Relaxed structures: Im-3m K(110) on Pnnm PtGe2(101)

6 cells of K(110) on 3 of PtGe2(101), with [1-1-1] along [1-1-1]; the film is strained by +4.1% and −3.0% in the plane and +0.0% along its normal. The learned potential PET-MAD placed the film on the substrate, for up to three pairs of terminations. DFT then relaxed up to 6 Å on each side of the interface, with the rest of the substrate held and the rest of the film rigid, and the same atoms of each slab alone.

The interface (Ge60K24Pt30), relaxed in r2SCAN+rVV10:
114
Lattice="6.2158 6.4652 0 -12.4316 6.4652 0 0 0 38.4" pbc="T T F"
Ge 0.83 1.388 6.755
Ge -3.915 4.624 6.752
Ge 2.301 4.624 6.752
Ge -5.386 7.853 6.755
Ge 0.83 7.853 6.755
Ge -3.915 11.089 6.752
Pt -3.15 2.34 7.11
Pt -6.154 5.572 7.11
Pt 0.062 5.572 7.11
Pt -9.366 8.805 7.11
Pt -3.15 8.805 7.11
Pt -6.154 12.037 7.11
Ge -0.839 3.249 7.223
Ge -8.464 6.482 7.226
Ge -2.249 6.482 7.226
Ge 3.967 6.483 7.226
Ge -7.055 9.714 7.223
Ge -0.839 9.714 7.223
Ge -3.913 3.183 9.284
Ge 2.303 3.183 9.284
Ge -11.624 6.415 9.289
Ge -5.408 6.415 9.289
Ge 0.808 6.415 9.289
Ge -3.913 9.648 9.284
Pt -6.229 4.026 9.626
Pt -0.013 4.026 9.626
Pt -9.308 7.262 9.626
Pt -3.092 7.262 9.626
Pt 3.124 7.262 9.626
Pt -6.229 10.492 9.626
Ge -0.811 1.696 10.019
Ge -8.51 4.928 10.018
Ge -2.295 4.928 10.018
Ge 3.921 4.928 10.018
Ge -7.027 8.161 10.019
Ge -0.811 8.161 10.019
Ge -5.427 5.048 11.809
Ge 0.789 5.048 11.809
Ge -10.113 8.28 11.809
Ge -3.897 8.28 11.809
Ge 2.319 8.28 11.809
Ge -5.427 11.513 11.809
Pt 0 2.671 12.246
Pt -9.324 5.904 12.246
Pt -3.108 5.904 12.246
Pt 3.108 5.904 12.246
Pt -6.216 9.136 12.246
Pt 0 9.136 12.246
Ge -2.319 3.527 12.683
Ge -7.005 6.76 12.683
Ge -0.789 6.76 12.683
Ge 5.427 6.76 12.683
Ge -8.535 9.993 12.683
Ge -2.319 9.993 12.683
Ge -10.123 6.888 14.45
Ge -3.899 6.893 14.45
Ge 2.316 6.901 14.447
Ge -5.411 10.116 14.448
Ge -5.418 3.652 14.453
Ge 0.795 3.654 14.456
Pt 3.092 4.532 14.842
Pt 0.016 1.307 14.864
Pt -3.124 4.532 14.859
Pt -6.2 7.759 14.859
Pt 0.014 7.758 14.867
Pt -3.119 10.994 14.861
Ge -8.52 8.605 15.245
Ge -2.301 2.162 15.264
Ge -7.014 5.371 15.277
Ge -0.806 5.369 15.287
Ge -2.304 8.608 15.276
Ge -7.015 11.835 15.25
Ge -10.17 5.434 17.148
Ge -3.953 5.428 17.147
Ge 2.249 5.424 17.108
Ge 0.833 2.197 17.248
Ge -5.381 8.678 17.167
Ge 0.834 8.656 17.18
Pt -9.282 9.559 17.411
Pt -6.263 12.797 17.416
Pt -3.08 3.091 17.459
Pt -6.258 6.338 17.451
Pt -0.053 6.312 17.463
Pt -3.072 9.564 17.455
Ge 3.856 7.234 17.712
Ge -7.004 4.027 17.779
Ge -8.537 7.27 17.782
Ge -2.336 7.26 17.799
Ge -7.027 10.511 17.787
Ge -0.807 4.011 17.86
K 2.327 4.5 20.214
K -3.226 4.898 20.277
K -9.309 4.986 20.258
K -6.112 8.207 20.261
K -0.033 8.151 20.29
K -0.439 1.306 20.354
K -0.438 4.698 24.139
K -6.023 5.418 24.125
K 2.677 7.936 24.141
K -2.892 8.636 24.117
K -7.59 10.267 24.133
K -10.666 7.013 24.264
K -1.075 0.768 27.888
K 2.033 4.001 27.888
K -3.147 5.078 27.888
K -8.327 6.156 27.888
K -0.039 8.311 27.888
K -5.219 9.388 27.888
K -0.556 4.538 31.631
K -5.735 5.615 31.631
K -10.915 6.693 31.631
K 2.552 7.771 31.631
K -2.628 8.848 31.631
K -7.807 9.926 31.631

The strained slab of Im-3m K(110) alone (K24), relaxed in r2SCAN+rVV10:
24
Lattice="6.2158 6.4652 0 -12.4316 6.4652 0 0 0 25.6" pbc="T T F"
K 1.983 3.655 7.227
K -3.165 4.726 7.225
K -8.412 5.791 7.248
K 5.104 6.877 7.228
K -0.08 7.976 7.219
K -5.298 9.015 7.239
K -0.55 4.528 10.945
K -5.715 5.614 10.924
K -10.929 6.67 10.947
K 2.556 7.758 10.939
K -2.612 8.851 10.93
K -7.814 9.898 10.946
K -1.085 0.746 14.638
K 2.023 3.979 14.638
K -3.157 5.057 14.638
K -8.336 6.134 14.638
K -0.049 8.289 14.638
K -5.229 9.367 14.638
K -0.565 4.516 18.381
K -5.745 5.594 18.381
K -10.925 6.672 18.381
K 2.542 7.749 18.381
K -2.637 8.827 18.381
K -7.817 9.904 18.381
